Relaxed surfaces of Ti6As2O (C2/m)

Miller indices refer to the conventional cell with roughly a = 10.0 Å, b = 3.4 Å, c = 7.9 Å, beta = 90.5°. A slab's termination, or an adsorbate's site, needn't be the most stable one. Unless it was free, the lattice is the bulk crystal's, which may come from another functional.

A (001) slab (4 As, 2 O and 12 Ti atoms), relaxed in r2SCAN with the first 9 atoms held:
18
Lattice="3.3491 0 0 -1.6746 4.9794 0 0 0 28.7913" pbc="T T F"
Ti 0 3.74 6.231
O 0 0.022 6.3
Ti 1.675 1.334 6.708
As 0 2.382 8.4
Ti 1.675 4.43 8.413
Ti 1.675 1.28 9.95
Ti 0 3.537 10.773
Ti 0 0.38 12.255
As 1.675 2.404 12.324
Ti 0 3.518 13.969
O 1.675 4.811 14.295
Ti 1.675 1.13 14.613
As 0 2.257 16.253
Ti 1.675 4.272 16.346
Ti 1.675 1.141 17.839
Ti 0 3.38 18.622
Ti 0 0.44 19.901
As 1.675 2.376 20.285

A (001) slab with F added as an adsorbate (12 As, 1 F, 6 O and 36 Ti atoms), relaxed in r2SCAN with the first 27 atoms held:
55
Lattice="-5.0237 4.9794 0 -5.0237 -4.9794 0 0 0 28.7913" pbc="T T F"
As -6.698 -2.602 6.001
As -3.349 -2.602 6.001
As -5.024 2.377 6.001
Ti -5.024 -4.539 6.381
Ti -6.698 0.44 6.381
Ti -3.349 0.44 6.381
Ti -8.373 -1.598 7.666
Ti -5.024 -1.598 7.666
Ti -1.675 -1.598 7.666
Ti -8.373 1.138 8.444
Ti -5.024 1.138 8.444
Ti -1.675 1.138 8.444
As -5.024 -2.73 10.025
Ti -6.698 -0.706 9.957
Ti -3.349 -0.706 9.957
As -6.698 2.249 10.025
As -3.349 2.249 10.025
Ti -5.024 4.273 9.957
Ti -8.373 1.14 11.669
Ti -5.024 1.14 11.669
Ti -1.675 1.14 11.669
O -6.698 -0.163 11.996
O -3.349 -0.163 11.996
O -5.024 4.816 11.996
Ti -8.373 -1.467 12.324
Ti -5.024 -1.467 12.324
Ti -1.675 -1.467 12.324
Ti -5.025 -4.603 14.037
As -6.696 -2.577 13.964
As -3.347 -2.577 13.969
Ti -6.697 0.379 14.033
Ti -3.351 0.379 14.03
As -5.024 2.403 13.97
Ti -1.669 -1.463 15.547
Ti -8.364 -1.447 15.521
Ti -5.018 -1.444 15.52
Ti -8.397 1.268 16.341
Ti -5.049 1.266 16.342
Ti -1.714 1.259 16.32
As -5.068 -2.6 17.865
Ti -3.348 -0.582 17.881
Ti -6.693 -0.531 17.897
As -6.723 2.338 17.935
As -3.361 2.414 17.864
Ti -5.048 4.401 17.862
Ti -8.543 1.288 19.537
Ti -4.969 1.297 19.54
Ti -1.735 1.321 19.54
O -3.336 0.02 19.942
O -6.493 -0.047 20.04
O -5.033 4.942 19.973
Ti -4.891 -1.373 20.117
Ti -8.134 -1.251 20.083
Ti -1.518 -1.314 20.123
F -3.227 -2.338 21.098
